Relaxed structures from a DFT study of an adlayer of TaCp on N-terminated ε-TaN(10-11)

They can include metastable forms and reference structures, such as a clean host or a free molecule. Learned potentials proposed many of the starting structures, and made any amorphous part.

A slab (C5H5N48Ta49), relaxed in rev-vdW-DF2 with the first 56 atoms held:
107
Lattice="10.7408 0 0 0 10.4199 0 0 0 27.5" pbc="T T F"
N 3.712 1.023 6
N 9.083 3.628 6
N 3.712 6.233 6
N 9.083 8.838 6
Ta 5.541 0 6.553
Ta 0.17 2.605 6.553
Ta 5.541 5.21 6.553
Ta 0.17 7.815 6.553
Ta 2.224 0 6.961
N 7.594 0.559 6.961
Ta 7.594 2.605 6.961
N 2.224 3.164 6.961
Ta 2.224 5.21 6.961
N 7.594 5.769 6.961
Ta 7.594 7.815 6.961
N 2.224 8.374 6.961
Ta 9.648 0 7.369
Ta 4.277 2.605 7.369
Ta 9.648 5.21 7.369
Ta 4.277 7.815 7.369
N 0.735 1.023 7.922
N 6.106 3.628 7.922
N 0.735 6.233 7.922
N 6.106 8.838 7.922
N 5.292 1.023 8.447
N 10.662 3.628 8.447
N 5.292 6.233 8.447
N 10.662 8.838 8.447
Ta 7.12 0 9
Ta 1.75 2.605 9
Ta 7.12 5.21 9
Ta 1.75 7.815 9
Ta 3.803 0 9.408
N 9.174 0.559 9.408
Ta 9.174 2.605 9.408
N 3.803 3.164 9.408
Ta 3.803 5.21 9.408
N 9.174 5.769 9.408
Ta 9.174 7.815 9.408
N 3.803 8.374 9.408
Ta 0.486 0 9.816
Ta 5.857 2.605 9.816
Ta 0.486 5.21 9.816
Ta 5.857 7.815 9.816
N 2.315 1.023 10.369
N 7.685 3.628 10.369
N 2.315 6.233 10.369
N 7.685 8.838 10.369
N 6.872 1.023 10.894
N 1.501 3.628 10.894
N 6.872 6.233 10.894
N 1.501 8.838 10.894
Ta 8.7 0 11.447
Ta 3.33 2.605 11.447
Ta 8.7 5.21 11.447
Ta 3.33 7.815 11.447
N 5.391 3.171 11.837
N 0.011 0.552 11.851
Ta 0.015 2.593 11.855
Ta 5.384 5.206 11.853
N 0.012 5.752 11.859
Ta 0.027 7.79 11.851
N 5.384 8.374 11.858
Ta 5.395 10.416 11.863
Ta 7.447 2.598 12.269
Ta 2.066 5.213 12.266
Ta 7.442 7.815 12.269
Ta 2.062 10.414 12.267
N 3.888 1.022 12.788
N 9.264 3.619 12.808
N 3.898 6.235 12.808
N 9.286 8.824 12.789
N 8.434 0.98 13.332
N 3.029 3.614 13.335
N 8.41 6.208 13.333
N 3.052 8.828 13.347
Ta 4.905 2.649 13.877
Ta 10.352 5.19 13.94
Ta 4.976 7.849 13.939
Ta 10.361 10.398 13.925
N 1.635 0.565 14.34
Ta 1.487 2.582 14.27
N 6.979 3.224 14.284
Ta 6.851 5.252 14.29
N 1.629 5.788 14.32
Ta 1.506 7.8 14.268
N 7.024 8.398 14.338
Ta 6.909 10.411 14.303
Ta 3.725 0.067 14.593
Ta 3.724 5.242 14.609
Ta 9.103 7.831 14.593
Ta 9.068 2.535 14.674
N 0.017 3.563 15.15
N 5.364 6.23 15.164
N 0.011 8.775 15.164
N 5.365 1.057 15.294
Ta 6.635 2.385 16.152
H 9.702 2.387 17.021
C 8.638 2.437 17.305
H 8.258 4.647 17.566
H 8.198 0.258 17.718
C 7.886 1.294 17.811
C 7.944 3.624 17.757
C 6.754 3.213 18.415
C 6.745 1.786 18.494
H 5.991 3.876 18.816
H 5.963 1.183 18.952

A slab (C5H5N48Ta49), relaxed in rev-vdW-DF2 with the first 56 atoms held:
107
Lattice="10.7408 0 0 0 10.4199 0 0 0 27.5" pbc="T T F"
N 3.712 1.023 6
N 9.083 3.628 6
N 3.712 6.233 6
N 9.083 8.838 6
Ta 5.541 0 6.553
Ta 0.17 2.605 6.553
Ta 5.541 5.21 6.553
Ta 0.17 7.815 6.553
Ta 2.224 0 6.961
N 7.594 0.559 6.961
Ta 7.594 2.605 6.961
N 2.224 3.164 6.961
Ta 2.224 5.21 6.961
N 7.594 5.769 6.961
Ta 7.594 7.815 6.961
N 2.224 8.374 6.961
Ta 9.648 0 7.369
Ta 4.277 2.605 7.369
Ta 9.648 5.21 7.369
Ta 4.277 7.815 7.369
N 0.735 1.023 7.922
N 6.106 3.628 7.922
N 0.735 6.233 7.922
N 6.106 8.838 7.922
N 5.292 1.023 8.447
N 10.662 3.628 8.447
N 5.292 6.233 8.447
N 10.662 8.838 8.447
Ta 7.12 0 9
Ta 1.75 2.605 9
Ta 7.12 5.21 9
Ta 1.75 7.815 9
Ta 3.803 0 9.408
N 9.174 0.559 9.408
Ta 9.174 2.605 9.408
N 3.803 3.164 9.408
Ta 3.803 5.21 9.408
N 9.174 5.769 9.408
Ta 9.174 7.815 9.408
N 3.803 8.374 9.408
Ta 0.486 0 9.816
Ta 5.857 2.605 9.816
Ta 0.486 5.21 9.816
Ta 5.857 7.815 9.816
N 2.315 1.023 10.369
N 7.685 3.628 10.369
N 2.315 6.233 10.369
N 7.685 8.838 10.369
N 6.872 1.023 10.894
N 1.501 3.628 10.894
N 6.872 6.233 10.894
N 1.501 8.838 10.894
Ta 8.7 0 11.447
Ta 3.33 2.605 11.447
Ta 8.7 5.21 11.447
Ta 3.33 7.815 11.447
N 5.391 8.381 11.837
N 0.012 0.542 11.859
Ta 0.027 2.58 11.85
N 5.384 3.165 11.858
Ta 5.395 5.206 11.863
N 0.011 5.762 11.851
Ta 0.015 7.803 11.855
Ta 5.384 10.416 11.854
Ta 2.066 0.004 12.265
Ta 7.442 2.605 12.269
Ta 2.062 5.204 12.267
Ta 7.447 7.808 12.269
N 3.898 1.025 12.809
N 9.286 3.614 12.789
N 3.888 6.232 12.788
N 9.264 8.828 12.808
N 8.41 0.998 13.332
N 3.052 3.618 13.348
N 8.433 6.19 13.333
N 3.029 8.824 13.335
Ta 4.976 2.639 13.939
Ta 10.361 5.189 13.925
Ta 4.905 7.859 13.875
Ta 10.352 10.4 13.939
Ta 6.851 0.044 14.291
N 1.629 0.578 14.32
Ta 1.506 2.59 14.268
N 7.023 3.188 14.338
Ta 6.909 5.201 14.305
N 1.635 5.775 14.341
Ta 1.487 7.792 14.27
N 6.98 8.437 14.285
Ta 3.724 0.033 14.61
Ta 9.102 2.621 14.593
Ta 3.725 5.279 14.593
Ta 9.068 7.745 14.674
N 5.363 1.022 15.165
N 0.011 3.565 15.163
N 0.016 8.773 15.15
N 5.368 6.268 15.297
Ta 6.625 7.607 16.152
H 9.695 7.588 17.016
C 8.633 7.675 17.297
H 8.307 9.902 17.464
C 7.969 8.897 17.7
H 8.145 5.526 17.805
C 7.857 6.572 17.854
C 6.772 8.543 18.376
C 6.73 7.121 18.519
H 6.025 9.241 18.745
H 5.937 6.559 19.006

A slab (C5H5N48Ta49), relaxed in rev-vdW-DF2 with the first 56 atoms held:
107
Lattice="10.7408 0 0 0 10.4199 0 0 0 27.5" pbc="T T F"
N 3.712 1.023 6
N 9.083 3.628 6
N 3.712 6.233 6
N 9.083 8.838 6
Ta 5.541 0 6.553
Ta 0.17 2.605 6.553
Ta 5.541 5.21 6.553
Ta 0.17 7.815 6.553
Ta 2.224 0 6.961
N 7.594 0.559 6.961
Ta 7.594 2.605 6.961
N 2.224 3.164 6.961
Ta 2.224 5.21 6.961
N 7.594 5.769 6.961
Ta 7.594 7.815 6.961
N 2.224 8.374 6.961
Ta 9.648 0 7.369
Ta 4.277 2.605 7.369
Ta 9.648 5.21 7.369
Ta 4.277 7.815 7.369
N 0.735 1.023 7.922
N 6.106 3.628 7.922
N 0.735 6.233 7.922
N 6.106 8.838 7.922
N 5.292 1.023 8.447
N 10.662 3.628 8.447
N 5.292 6.233 8.447
N 10.662 8.838 8.447
Ta 7.12 0 9
Ta 1.75 2.605 9
Ta 7.12 5.21 9
Ta 1.75 7.815 9
Ta 3.803 0 9.408
N 9.174 0.559 9.408
Ta 9.174 2.605 9.408
N 3.803 3.164 9.408
Ta 3.803 5.21 9.408
N 9.174 5.769 9.408
Ta 9.174 7.815 9.408
N 3.803 8.374 9.408
Ta 0.486 0 9.816
Ta 5.857 2.605 9.816
Ta 0.486 5.21 9.816
Ta 5.857 7.815 9.816
N 2.315 1.023 10.369
N 7.685 3.628 10.369
N 2.315 6.233 10.369
N 7.685 8.838 10.369
N 6.872 1.023 10.894
N 1.501 3.628 10.894
N 6.872 6.233 10.894
N 1.501 8.838 10.894
Ta 8.7 0 11.447
Ta 3.33 2.605 11.447
Ta 8.7 5.21 11.447
Ta 3.33 7.815 11.447
N 5.391 3.171 11.837
N 0.011 0.552 11.851
Ta 0.015 2.593 11.855
Ta 5.384 5.206 11.853
N 0.012 5.752 11.859
Ta 0.027 7.79 11.851
N 5.384 8.374 11.858
Ta 5.395 10.416 11.863
Ta 7.447 2.598 12.269
Ta 2.066 5.213 12.266
Ta 7.442 7.815 12.269
Ta 2.062 10.414 12.267
N 3.888 1.022 12.788
N 9.264 3.618 12.808
N 3.898 6.235 12.809
N 9.286 8.824 12.789
N 8.433 0.98 13.333
N 3.029 3.614 13.335
N 8.41 6.208 13.333
N 3.052 8.828 13.348
Ta 4.905 2.649 13.876
Ta 10.352 5.19 13.939
Ta 4.976 7.849 13.939
Ta 10.361 10.398 13.925
N 1.635 0.565 14.341
Ta 1.487 2.582 14.27
N 6.98 3.226 14.284
Ta 6.851 5.253 14.29
N 1.629 5.787 14.32
Ta 1.506 7.8 14.268
N 7.023 8.398 14.338
Ta 6.909 10.411 14.305
Ta 3.725 0.069 14.593
Ta 3.724 5.242 14.61
Ta 9.102 7.831 14.593
Ta 9.067 2.535 14.674
N 0.016 3.563 15.151
N 5.364 6.231 15.164
N 0.011 8.775 15.163
N 5.367 1.058 15.296
Ta 6.628 2.394 16.152
H 9.696 2.373 17.02
C 8.634 2.45 17.302
H 8.296 4.673 17.503
C 7.963 3.661 17.722
H 8.155 0.291 17.776
C 7.862 1.335 17.84
C 6.766 3.291 18.391
C 6.731 1.867 18.511
H 6.016 3.979 18.772
H 5.939 1.293 18.987

A slab (C5H5N48Ta49), relaxed in rev-vdW-DF2 with the first 56 atoms held:
107
Lattice="10.7408 0 0 0 10.4199 0 0 0 27.5" pbc="T T F"
N 3.712 1.023 6
N 9.083 3.628 6
N 3.712 6.233 6
N 9.083 8.838 6
Ta 5.541 0 6.553
Ta 0.17 2.605 6.553
Ta 5.541 5.21 6.553
Ta 0.17 7.815 6.553
Ta 2.224 0 6.961
N 7.594 0.559 6.961
Ta 7.594 2.605 6.961
N 2.224 3.164 6.961
Ta 2.224 5.21 6.961
N 7.594 5.769 6.961
Ta 7.594 7.815 6.961
N 2.224 8.374 6.961
Ta 9.648 0 7.369
Ta 4.277 2.605 7.369
Ta 9.648 5.21 7.369
Ta 4.277 7.815 7.369
N 0.735 1.023 7.922
N 6.106 3.628 7.922
N 0.735 6.233 7.922
N 6.106 8.838 7.922
N 5.292 1.023 8.447
N 10.662 3.628 8.447
N 5.292 6.233 8.447
N 10.662 8.838 8.447
Ta 7.12 0 9
Ta 1.75 2.605 9
Ta 7.12 5.21 9
Ta 1.75 7.815 9
Ta 3.803 0 9.408
N 9.174 0.559 9.408
Ta 9.174 2.605 9.408
N 3.803 3.164 9.408
Ta 3.803 5.21 9.408
N 9.174 5.769 9.408
Ta 9.174 7.815 9.408
N 3.803 8.374 9.408
Ta 0.486 0 9.816
Ta 5.857 2.605 9.816
Ta 0.486 5.21 9.816
Ta 5.857 7.815 9.816
N 2.315 1.023 10.369
N 7.685 3.628 10.369
N 2.315 6.233 10.369
N 7.685 8.838 10.369
N 6.872 1.023 10.894
N 1.501 3.628 10.894
N 6.872 6.233 10.894
N 1.501 8.838 10.894
Ta 8.7 0 11.447
Ta 3.33 2.605 11.447
Ta 8.7 5.21 11.447
Ta 3.33 7.815 11.447
N 5.391 8.38 11.838
N 0.012 0.542 11.859
Ta 0.027 2.58 11.851
N 5.384 3.164 11.858
Ta 5.395 5.206 11.863
N 0.011 5.762 11.851
Ta 0.015 7.803 11.856
Ta 5.384 10.415 11.853
Ta 2.066 0.003 12.265
Ta 7.442 2.604 12.269
Ta 2.062 5.204 12.267
Ta 7.447 7.808 12.269
N 3.898 1.025 12.808
N 9.286 3.613 12.789
N 3.889 6.232 12.789
N 9.264 8.829 12.808
N 8.409 0.997 13.334
N 3.052 3.617 13.348
N 8.434 6.189 13.331
N 3.029 8.824 13.335
Ta 4.976 2.639 13.938
Ta 10.362 5.187 13.924
Ta 4.906 7.859 13.878
Ta 10.352 10.399 13.94
Ta 6.851 0.041 14.291
N 1.629 0.577 14.32
Ta 1.506 2.589 14.268
N 7.024 3.188 14.338
Ta 6.908 5.201 14.303
N 1.635 5.775 14.34
Ta 1.487 7.792 14.27
N 6.979 8.433 14.285
Ta 3.723 0.032 14.609
Ta 9.103 2.62 14.593
Ta 3.725 5.277 14.592
Ta 9.069 7.742 14.673
N 5.364 1.02 15.164
N 0.01 3.565 15.163
N 0.016 8.772 15.151
N 5.365 6.269 15.295
Ta 6.644 7.588 16.154
H 9.711 7.511 17.003
C 8.651 7.582 17.298
H 8.319 9.794 17.594
H 8.169 5.406 17.679
C 7.878 6.447 17.789
C 7.986 8.775 17.774
C 6.791 8.379 18.431
C 6.751 6.951 18.487
H 6.044 9.051 18.846
H 5.959 6.358 18.939

A slab (C5H5N48Ta49), relaxed in rev-vdW-DF2 with the first 56 atoms held:
107
Lattice="10.7408 0 0 0 10.4199 0 0 0 27.5" pbc="T T F"
N 3.712 1.023 6
N 9.083 3.628 6
N 3.712 6.233 6
N 9.083 8.838 6
Ta 5.541 0 6.553
Ta 0.17 2.605 6.553
Ta 5.541 5.21 6.553
Ta 0.17 7.815 6.553
Ta 2.224 0 6.961
N 7.594 0.559 6.961
Ta 7.594 2.605 6.961
N 2.224 3.164 6.961
Ta 2.224 5.21 6.961
N 7.594 5.769 6.961
Ta 7.594 7.815 6.961
N 2.224 8.374 6.961
Ta 9.648 0 7.369
Ta 4.277 2.605 7.369
Ta 9.648 5.21 7.369
Ta 4.277 7.815 7.369
N 0.735 1.023 7.922
N 6.106 3.628 7.922
N 0.735 6.233 7.922
N 6.106 8.838 7.922
N 5.292 1.023 8.447
N 10.662 3.628 8.447
N 5.292 6.233 8.447
N 10.662 8.838 8.447
Ta 7.12 0 9
Ta 1.75 2.605 9
Ta 7.12 5.21 9
Ta 1.75 7.815 9
Ta 3.803 0 9.408
N 9.174 0.559 9.408
Ta 9.174 2.605 9.408
N 3.803 3.164 9.408
Ta 3.803 5.21 9.408
N 9.174 5.769 9.408
Ta 9.174 7.815 9.408
N 3.803 8.374 9.408
Ta 0.486 0 9.816
Ta 5.857 2.605 9.816
Ta 0.486 5.21 9.816
Ta 5.857 7.815 9.816
N 2.315 1.023 10.369
N 7.685 3.628 10.369
N 2.315 6.233 10.369
N 7.685 8.838 10.369
N 6.872 1.023 10.894
N 1.501 3.628 10.894
N 6.872 6.233 10.894
N 1.501 8.838 10.894
Ta 8.7 0 11.447
Ta 3.33 2.605 11.447
Ta 8.7 5.21 11.447
Ta 3.33 7.815 11.447
N 5.391 3.17 11.838
N 0.011 0.552 11.851
Ta 0.015 2.593 11.856
Ta 5.384 5.205 11.853
N 0.012 5.752 11.859
Ta 0.027 7.79 11.851
N 5.384 8.374 11.858
Ta 5.395 10.415 11.863
Ta 7.447 2.598 12.269
Ta 2.066 5.213 12.265
Ta 7.442 7.814 12.269
Ta 2.062 10.414 12.267
N 3.889 1.022 12.789
N 9.264 3.619 12.808
N 3.898 6.235 12.808
N 9.286 8.824 12.789
N 8.434 0.979 13.331
N 3.029 3.614 13.335
N 8.409 6.207 13.334
N 3.052 8.827 13.347
Ta 4.906 2.649 13.878
Ta 10.352 5.189 13.94
Ta 4.976 7.849 13.938
Ta 10.362 10.397 13.924
N 1.635 0.565 14.34
Ta 1.487 2.582 14.27
N 6.979 3.223 14.285
Ta 6.851 5.251 14.291
N 1.629 5.787 14.32
Ta 1.506 7.799 14.268
N 7.024 8.398 14.338
Ta 6.908 10.411 14.302
Ta 3.725 0.066 14.592
Ta 3.723 5.242 14.609
Ta 9.103 7.83 14.593
Ta 9.069 2.532 14.673
N 0.016 3.562 15.151
N 5.364 6.229 15.163
N 0.01 8.775 15.164
N 5.364 1.058 15.294
Ta 6.645 2.376 16.154
H 9.711 2.308 17.006
C 8.651 2.371 17.3
H 8.306 4.58 17.607
H 8.178 0.191 17.668
C 7.882 1.23 17.784
C 7.979 3.559 17.781
C 6.785 3.153 18.435
C 6.751 1.725 18.483
H 5.962 1.125 18.931
H 6.034 3.819 18.853

A slab (C10H10N48Ta50), relaxed in rev-vdW-DF2 with the first 56 atoms held:
118
Lattice="10.7408 0 0 0 10.4199 0 0 0 27.5" pbc="T T F"
N 3.712 1.023 6
N 9.083 3.628 6
N 3.712 6.233 6
N 9.083 8.838 6
Ta 5.541 0 6.553
Ta 0.17 2.605 6.553
Ta 5.541 5.21 6.553
Ta 0.17 7.815 6.553
Ta 2.224 0 6.961
N 7.594 0.559 6.961
Ta 7.594 2.605 6.961
N 2.224 3.164 6.961
Ta 2.224 5.21 6.961
N 7.594 5.769 6.961
Ta 7.594 7.815 6.961
N 2.224 8.374 6.961
Ta 9.648 0 7.369
Ta 4.277 2.605 7.369
Ta 9.648 5.21 7.369
Ta 4.277 7.815 7.369
N 0.735 1.023 7.922
N 6.106 3.628 7.922
N 0.735 6.233 7.922
N 6.106 8.838 7.922
N 5.292 1.023 8.447
N 10.662 3.628 8.447
N 5.292 6.233 8.447
N 10.662 8.838 8.447
Ta 7.12 0 9
Ta 1.75 2.605 9
Ta 7.12 5.21 9
Ta 1.75 7.815 9
Ta 3.803 0 9.408
N 9.174 0.559 9.408
Ta 9.174 2.605 9.408
N 3.803 3.164 9.408
Ta 3.803 5.21 9.408
N 9.174 5.769 9.408
Ta 9.174 7.815 9.408
N 3.803 8.374 9.408
Ta 0.486 0 9.816
Ta 5.857 2.605 9.816
Ta 0.486 5.21 9.816
Ta 5.857 7.815 9.816
N 2.315 1.023 10.369
N 7.685 3.628 10.369
N 2.315 6.233 10.369
N 7.685 8.838 10.369
N 6.872 1.023 10.894
N 1.501 3.628 10.894
N 6.872 6.233 10.894
N 1.501 8.838 10.894
Ta 8.7 0 11.447
Ta 3.33 2.605 11.447
Ta 8.7 5.21 11.447
Ta 3.33 7.815 11.447
N 5.391 3.17 11.832
N 0.022 5.764 11.842
N 0.017 0.56 11.852
Ta 0.016 2.603 11.867
Ta 5.38 5.209 11.856
Ta 0.025 7.8 11.855
N 5.387 8.366 11.861
Ta 5.402 10.404 11.859
Ta 7.448 2.59 12.261
Ta 2.078 5.208 12.272
Ta 7.44 7.82 12.27
Ta 2.069 10.416 12.269
N 3.901 1.012 12.782
N 9.251 3.62 12.797
N 3.888 6.229 12.822
N 9.281 8.827 12.803
N 8.445 0.99 13.338
N 3.05 3.597 13.327
N 8.397 6.213 13.342
N 3.052 8.828 13.347
Ta 4.919 2.623 13.866
Ta 10.267 5.228 13.878
Ta 4.979 7.816 13.941
Ta 10.359 10.412 13.925
Ta 1.544 2.576 14.304
N 6.97 3.196 14.261
Ta 6.836 5.222 14.291
N 1.599 5.816 14.287
Ta 1.497 7.846 14.294
N 7.016 8.397 14.332
Ta 6.921 10.409 14.3
N 1.651 0.56 14.355
Ta 3.728 0.064 14.596
Ta 9.097 7.837 14.611
Ta 9.073 2.566 14.676
Ta 3.7 5.143 14.695
N 5.378 6.213 15.155
N 0.003 8.818 15.167
N 5.375 1.052 15.302
N 0.008 3.652 15.273
Ta 6.665 2.385 16.146
Ta 1.244 4.989 16.154
H 9.713 2.23 16.964
H 4.301 5.223 17.069
C 8.662 2.349 17.284
C 3.227 5.221 17.305
H 2.724 7.423 17.451
H 8.387 4.574 17.555
H 8.127 0.19 17.684
C 2.457 6.394 17.682
C 7.864 1.238 17.79
H 2.895 3.045 17.844
C 8.036 3.565 17.759
C 2.525 4.065 17.871
C 6.833 3.205 18.423
C 1.291 5.956 18.369
C 6.753 1.779 18.491
C 1.357 4.54 18.53
H 0.491 6.599 18.727
H 6.105 3.901 18.836
H 5.953 1.212 18.961
H 0.601 3.928 19.016

A slab (C10H10N48Ta50), relaxed in rev-vdW-DF2 with the first 56 atoms held:
118
Lattice="10.7408 0 0 0 10.4199 0 0 0 27.5" pbc="T T F"
N 3.712 1.023 6
N 9.083 3.628 6
N 3.712 6.233 6
N 9.083 8.838 6
Ta 5.541 0 6.553
Ta 0.17 2.605 6.553
Ta 5.541 5.21 6.553
Ta 0.17 7.815 6.553
Ta 2.224 0 6.961
N 7.594 0.559 6.961
Ta 7.594 2.605 6.961
N 2.224 3.164 6.961
Ta 2.224 5.21 6.961
N 7.594 5.769 6.961
Ta 7.594 7.815 6.961
N 2.224 8.374 6.961
Ta 9.648 0 7.369
Ta 4.277 2.605 7.369
Ta 9.648 5.21 7.369
Ta 4.277 7.815 7.369
N 0.735 1.023 7.922
N 6.106 3.628 7.922
N 0.735 6.233 7.922
N 6.106 8.838 7.922
N 5.292 1.023 8.447
N 10.662 3.628 8.447
N 5.292 6.233 8.447
N 10.662 8.838 8.447
Ta 7.12 0 9
Ta 1.75 2.605 9
Ta 7.12 5.21 9
Ta 1.75 7.815 9
Ta 3.803 0 9.408
N 9.174 0.559 9.408
Ta 9.174 2.605 9.408
N 3.803 3.164 9.408
Ta 3.803 5.21 9.408
N 9.174 5.769 9.408
Ta 9.174 7.815 9.408
N 3.803 8.374 9.408
Ta 0.486 0 9.816
Ta 5.857 2.605 9.816
Ta 0.486 5.21 9.816
Ta 5.857 7.815 9.816
N 2.315 1.023 10.369
N 7.685 3.628 10.369
N 2.315 6.233 10.369
N 7.685 8.838 10.369
N 6.872 1.023 10.894
N 1.501 3.628 10.894
N 6.872 6.233 10.894
N 1.501 8.838 10.894
Ta 8.7 0 11.447
Ta 3.33 2.605 11.447
Ta 8.7 5.21 11.447
Ta 3.33 7.815 11.447
N 5.391 3.17 11.831
N 0.021 5.764 11.843
N 0.017 0.559 11.852
Ta 0.016 2.603 11.867
Ta 5.38 5.209 11.856
Ta 0.025 7.799 11.855
N 5.387 8.366 11.861
Ta 5.402 10.404 11.859
Ta 7.449 2.591 12.261
Ta 2.077 5.209 12.272
Ta 7.44 7.82 12.27
Ta 2.069 10.415 12.269
N 3.901 1.011 12.782
N 9.252 3.62 12.797
N 3.888 6.229 12.822
N 9.281 8.826 12.803
N 8.445 0.989 13.337
N 3.051 3.597 13.326
N 8.397 6.213 13.342
N 3.052 8.827 13.347
Ta 4.92 2.623 13.865
Ta 10.268 5.228 13.88
Ta 4.979 7.816 13.942
Ta 10.36 10.411 13.925
Ta 1.545 2.575 14.303
N 6.971 3.196 14.262
Ta 6.836 5.222 14.291
N 1.597 5.813 14.289
Ta 1.497 7.844 14.294
N 7.017 8.396 14.331
Ta 6.921 10.409 14.3
N 1.652 0.559 14.355
Ta 3.729 0.064 14.596
Ta 9.097 7.836 14.61
Ta 9.074 2.563 14.675
Ta 3.7 5.143 14.694
N 5.378 6.213 15.155
N 0.003 8.816 15.166
N 5.374 1.052 15.302
N 0.007 3.649 15.271
Ta 6.668 2.382 16.146
Ta 1.257 4.975 16.155
H 9.716 2.201 16.955
H 4.307 5.216 17.078
C 8.668 2.328 17.28
C 3.235 5.181 17.317
H 8.411 4.554 17.557
H 2.686 7.364 17.556
H 8.116 0.172 17.674
C 2.441 6.322 17.742
C 7.861 1.222 17.784
H 2.947 2.978 17.759
C 8.052 3.547 17.759
C 2.556 3.989 17.831
C 6.847 3.195 18.424
C 1.285 5.831 18.412
C 6.756 1.77 18.489
C 1.38 4.411 18.511
H 6.126 3.896 18.841
H 0.474 6.441 18.801
H 5.953 1.208 18.959
H 0.637 3.761 18.97

A slab (C10H10N48Ta50), relaxed in rev-vdW-DF2 with the first 56 atoms held:
118
Lattice="10.7408 0 0 0 10.4199 0 0 0 27.5" pbc="T T F"
N 3.712 1.023 6
N 9.083 3.628 6
N 3.712 6.233 6
N 9.083 8.838 6
Ta 5.541 0 6.553
Ta 0.17 2.605 6.553
Ta 5.541 5.21 6.553
Ta 0.17 7.815 6.553
Ta 2.224 0 6.961
N 7.594 0.559 6.961
Ta 7.594 2.605 6.961
N 2.224 3.164 6.961
Ta 2.224 5.21 6.961
N 7.594 5.769 6.961
Ta 7.594 7.815 6.961
N 2.224 8.374 6.961
Ta 9.648 0 7.369
Ta 4.277 2.605 7.369
Ta 9.648 5.21 7.369
Ta 4.277 7.815 7.369
N 0.735 1.023 7.922
N 6.106 3.628 7.922
N 0.735 6.233 7.922
N 6.106 8.838 7.922
N 5.292 1.023 8.447
N 10.662 3.628 8.447
N 5.292 6.233 8.447
N 10.662 8.838 8.447
Ta 7.12 0 9
Ta 1.75 2.605 9
Ta 7.12 5.21 9
Ta 1.75 7.815 9
Ta 3.803 0 9.408
N 9.174 0.559 9.408
Ta 9.174 2.605 9.408
N 3.803 3.164 9.408
Ta 3.803 5.21 9.408
N 9.174 5.769 9.408
Ta 9.174 7.815 9.408
N 3.803 8.374 9.408
Ta 0.486 0 9.816
Ta 5.857 2.605 9.816
Ta 0.486 5.21 9.816
Ta 5.857 7.815 9.816
N 2.315 1.023 10.369
N 7.685 3.628 10.369
N 2.315 6.233 10.369
N 7.685 8.838 10.369
N 6.872 1.023 10.894
N 1.501 3.628 10.894
N 6.872 6.233 10.894
N 1.501 8.838 10.894
Ta 8.7 0 11.447
Ta 3.33 2.605 11.447
Ta 8.7 5.21 11.447
Ta 3.33 7.815 11.447
N 0.021 0.554 11.842
N 5.391 8.38 11.831
Ta 5.38 -0.001 11.856
Ta 0.024 2.589 11.854
N 5.387 3.156 11.861
Ta 5.402 5.194 11.86
N 0.016 5.769 11.852
Ta 0.016 7.812 11.867
Ta 2.077 -0.001 12.272
Ta 7.44 2.61 12.27
Ta 2.069 5.206 12.269
Ta 7.449 7.8 12.261
N 3.888 1.019 12.823
N 9.281 3.617 12.803
N 3.901 6.221 12.782
N 9.252 8.829 12.797
N 8.397 1.003 13.341
N 3.052 3.617 13.348
N 8.444 6.199 13.338
N 3.051 8.808 13.326
Ta 10.268 0.018 13.88
Ta 4.979 2.606 13.942
Ta 10.359 5.201 13.925
Ta 4.92 7.832 13.865
Ta 6.836 0.013 14.291
N 1.597 0.604 14.289
Ta 1.497 2.635 14.293
N 7.016 3.187 14.332
Ta 6.921 5.199 14.301
Ta 1.545 7.786 14.302
N 6.971 8.407 14.262
N 1.652 5.769 14.355
Ta 9.096 2.626 14.61
Ta 3.729 5.276 14.596
Ta 9.074 7.773 14.675
Ta 3.7 10.353 14.694
N 5.378 1.003 15.156
N 0.004 3.606 15.166
N 5.375 6.263 15.305
N 0.006 8.859 15.271
Ta 6.663 7.598 16.146
Ta 1.257 10.185 16.154
H 9.713 7.408 16.952
H 4.304 0.021 17.082
C 8.666 7.556 17.276
C 3.232 10.397 17.322
H 8.439 9.791 17.501
H 2.667 2.155 17.566
C 2.43 1.11 17.749
H 8.091 5.416 17.725
C 8.067 8.793 17.728
C 7.849 6.472 17.81
H 2.957 8.191 17.753
C 2.561 9.199 17.83
C 1.276 0.609 18.415
C 6.86 8.473 18.402
C 6.753 7.05 18.504
C 1.38 9.609 18.507
H 0.459 1.211 18.805
H 6.148 9.192 18.802
H 5.945 6.51 18.992
H 0.64 8.952 18.96
